Relaxed crystal structures

LiScIrP (F-43m), relaxed in r2SCAN:
{"group": "F-43m", "cell": {"a": 6.068}, "sites": [["Sc", "4a", 0, 0, 0], ["P", "4b", 0.5, 0.5, 0.5], ["Ir", "4c", 0.25, 0.25, 0.25], ["Li", "4d", 0.75, 0.75, 0.75]]}

ScTaIr2Sb2 (I-42d), relaxed in r2SCAN:
{"group": "I-42d", "cell": {"a": 6.24, "c": 12.51}, "sites": [["Sc", "4a", 0, 0, 0], ["Ta", "4b", 0, 0, 0.5], ["Ir", "8d", 0.2712, 0.25, 0.125], ["Sb", "8c", 0, 0, 0.2447]]}

ScVIr2Sb2 (I-42d), relaxed in r2SCAN:
{"group": "I-42d", "cell": {"a": 6.147, "c": 12.399}, "sites": [["Sc", "4a", 0, 0, 0], ["V", "4b", 0, 0, 0.5], ["Ir", "8d", 0.2767, 0.25, 0.125], ["Sb", "8c", 0, 0, 0.2439]]}

Sc4TaV3Ir8Sb8 (P-4), relaxed in r2SCAN:
{"group": "P-4", "cell": {"a": 6.173, "c": 12.421}, "sites": [["Sc", "1a", 0, 0, 0], ["Sc", "1d", 0.5, 0.5, 0.5], ["Sc", "2g", 0, 0.5, 0.2488], ["Ta", "1b", 0, 0, 0.5], ["V", "1c", 0.5, 0.5, 0], ["V", "2g", 0, 0.5, 0.7517], ["Ir", "4h", 0.2759, 0.2496, 0.1242], ["Ir", "4h", 0.7745, 0.7467, 0.627], ["Sb", "2e", 0, 0, 0.2428], ["Sb", "2f", 0.5, 0.5, 0.7458], ["Sb", "2g", 0, 0.5, 0.4942], ["Sb", "2g", 0, 0.5, 0.0059]]}

Sc2NbVIr4Sb4 (I-4), relaxed in r2SCAN:
{"group": "I-4", "cell": {"a": 6.197, "c": 12.451}, "sites": [["Sc", "2a", 0, 0, 0], ["Sc", "2c", 0, 0.5, 0.25], ["Nb", "2b", 0, 0, 0.5], ["V", "2d", 0, 0.5, 0.75], ["Ir", "8g", 0.2733, 0.2451, 0.1268], ["Sb", "4e", 0, 0, 0.2448], ["Sb", "4f", 0, 0.5, 0.4943]]}

Sc4NbV3Ir8Sb8 (P-4), relaxed in r2SCAN:
{"group": "P-4", "cell": {"a": 6.173, "c": 12.423}, "sites": [["Sc", "1a", 0, 0, 0], ["Sc", "1d", 0.5, 0.5, 0.5], ["Sc", "2g", 0, 0.5, 0.2489], ["Nb", "1b", 0, 0, 0.5], ["V", "1c", 0.5, 0.5, 0], ["V", "2g", 0, 0.5, 0.7518], ["Ir", "4h", 0.2759, 0.2495, 0.1242], ["Ir", "4h", 0.7739, 0.7455, 0.6277], ["Sb", "2e", 0, 0, 0.2429], ["Sb", "2f", 0.5, 0.5, 0.746], ["Sb", "2g", 0, 0.5, 0.4942], ["Sb", "2g", 0, 0.5, 0.0059]]}

Sc4NbV3Ir8Sb8 (C2), relaxed in r2SCAN:
{"group": "C2", "cell": {"a": 8.73, "b": 12.425, "c": 8.729, "beta": 90}, "sites": [["Sc", "2a", 0, -0.0015, 0], ["Sc", "2b", 0, 0.5, 0.5], ["Sc", "4c", 0.2496, 0.7493, 0.2504], ["Nb", "2a", 0, 0.4987, 0], ["V", "2b", 0, -0.0001, 0.5], ["V", "4c", 0.2506, 0.2493, 0.2516], ["Ir", "4c", 0.0145, 0.6261, 0.7586], ["Ir", "4c", 0.7594, 0.3718, 0.9855], ["Ir", "4c", 0.0128, 0.1242, 0.2639], ["Ir", "4c", 0.7629, 0.8748, 0.4872], ["Sb", "2a", 0, 0.2422, 0], ["Sb", "2a", 0, 0.7539, 0], ["Sb", "2b", 0, 0.7452, 0.5], ["Sb", "2b", 0, 0.2558, 0.5], ["Sb", "4c", 0.7483, 0.4934, 0.2512], ["Sb", "4c", 0.7511, 0.0051, 0.2513]]}
